Relaxed surfaces of Nb2V5BeB4Si (P4/mcc)

Miller indices refer to the conventional cell with roughly a = 5.7 Å, c = 17.2 Å. A slab's termination, or an adsorbate's site, needn't be the most stable one. Unless it was free, the lattice is the bulk crystal's, which may come from another functional.

A (111) slab (48 B, 12 Be, 24 Nb, 12 Si and 60 V atoms), relaxed in r2SCAN with the first 64 atoms held:
156
Lattice="8.1701 0 0 4.085 17.6658 0 0 0 27.8639" pbc="T T F"
Si 4.085 1.346 11.634
Si 8.17 1.346 11.634
B 2.014 7.42 11.904
V 4.722 11.323 11.901
V 7.534 11.321 11.911
V 6.132 0.057 11.982
Nb 6.065 5.658 12.074
B 6.099 16.197 12.139
Be 4.085 3.797 12.217
V 8.17 3.928 12.248
B 11.113 12.737 12.213
B 9.312 12.724 12.269
V 2.038 2.342 12.525
Nb 7.6 14.374 12.567
V 6.132 8.712 12.731
Nb 4.655 14.345 12.688
V 8.17 7.126 13.008
Be 4.085 7.257 13.039
B 9.312 15.982 13.043
B 11.113 15.996 12.987
B 6.156 12.522 13.117
Nb 2.105 5.395 13.182
V 10.208 10.997 13.274
V 4.722 17.398 13.345
B 6.156 3.633 13.351
V 7.534 17.396 13.355
Si 4.085 9.707 13.622
Si 8.17 9.707 13.622
V 4.722 2.016 13.898
V 7.534 2.018 13.888
B 6.156 15.781 13.892
V 2.038 8.417 13.969
B 6.156 6.892 14.126
Nb 10.275 14.019 14.061
B 1.142 3.432 14.2
Be 4.085 12.157 14.204
V 8.17 12.289 14.235
B 2.943 3.418 14.256
V 6.132 10.702 14.512
Nb 4.655 5.069 14.555
Nb 7.6 5.04 14.676
V 10.208 17.072 14.718
B 2.943 6.677 15.03
B 9.312 6.69 14.974
V 8.17 15.486 14.995
Be 4.085 15.617 15.026
B 6.099 3.217 15.104
Nb 6.065 13.756 15.17
V 2.047 1.692 15.261
V 4.722 8.091 15.342
V 7.534 8.093 15.332
B 10.184 11.994 15.339
Si 4.085 0.402 15.609
Si 8.17 0.402 15.609
B 6.099 6.475 15.879
V 3.449 10.376 15.885
V 8.807 10.378 15.876
Nb 1.98 4.714 16.048
V 6.132 16.778 15.956
B 10.184 15.253 16.113
Be 8.17 2.852 16.191
V 4.085 2.983 16.222
B 5.227 11.779 16.243
B 7.028 11.792 16.187
B 10.196 13.846 7.551
V 8.798 12.43 8.047
V 3.533 12.488 8.025
B 10.204 17.128 8.33
B 5.304 13.649 8.351
B 7.103 13.607 8.38
Nb 11.714 15.349 8.529
Nb 8.765 15.334 8.613
V 4.13 8.14 9.079
V 10.246 9.627 9.09
B 5.277 16.918 9.11
B 7.097 16.961 9.141
B 10.219 13.5 9.245
Nb 6.106 6.418 9.259
V 4.709 0.536 9.425
V 7.629 0.488 9.402
Be 8.018 8.153 9.361
Si 8.06 10.527 9.385
B 2.072 4.495 9.535
Si 4.194 10.667 9.491
V 6.186 12.031 9.473
V 3.496 3.06 9.983
V 8.757 3.086 10.019
Nb 6.194 14.999 10.006
B 10.212 16.676 9.998
B 2.065 7.77 10.146
B 5.229 4.354 10.221
V 6.09 9.406 10.203
B 6.981 4.409 10.271
Be 8.227 13.206 10.266
V 4.085 13.258 10.269
Nb 8.736 5.976 10.498
V 10.19 11.56 10.501
Nb 3.52 5.969 10.612
V 2.052 0.365 10.7
B 5.216 7.617 11.02
V 4.084 16.414 11.033
B 7.033 7.602 11.051
Be 8.17 16.512 11.064
V 6.129 2.661 11.213
B 2.073 4.131 11.231
Nb 10.154 14.712 11.213
V 3.45 9.057 11.295
V 8.837 9.05 11.352
B 6.1 12.972 11.412
V 6.129 1.412 16.487
Nb 3.529 13.423 16.55
Nb 8.729 13.41 16.591
V 2.018 7.86 16.703
V 4.083 6.187 16.997
Be 8.223 6.263 16.956
V 6.1 9.969 17.024
B 7.034 15.022 17.026
Nb 6.19 4.43 17.132
B 10.208 11.619 17.088
B 5.244 15.003 17.107
B 2.056 2.707 17.305
V 8.821 16.478 17.317
V 11.625 16.439 17.374
Si 4.13 8.786 17.733
V 6.157 7.386 17.822
Si 8.104 8.856 17.777
B 10.202 14.771 17.817
V 0.63 1.037 17.923
V 3.419 1.069 17.863
Be 8.168 11.298 17.939
B 2.02 5.975 17.982
Nb 6.138 13.036 18.042
B 5.239 2.481 18.189
B 7.039 2.458 18.225
V 4.017 11.331 18.223
V 10.217 9.866 18.371
Nb 8.734 4.138 18.604
V 6.132 16.359 18.609
Nb 3.53 4.117 18.723
Be 8.187 14.687 18.733
V 6.177 0.605 19.018
B 5.29 5.714 18.955
B 7.031 5.762 18.982
V 3.973 14.523 19.015
B 2.008 2.352 19.057
Nb 10.149 12.796 19.093
V 3.465 6.986 19.23
V 8.794 7.016 19.217
B 2.01 5.589 19.673
V 10.212 15.676 19.733
Si 8.23 17.097 19.726
Si 4.051 17.003 19.838
Be 4.302 1.914 19.856
Nb 6.166 3.697 19.96
V 2.023 0.557 20.131
V 8.163 1.912 20.133
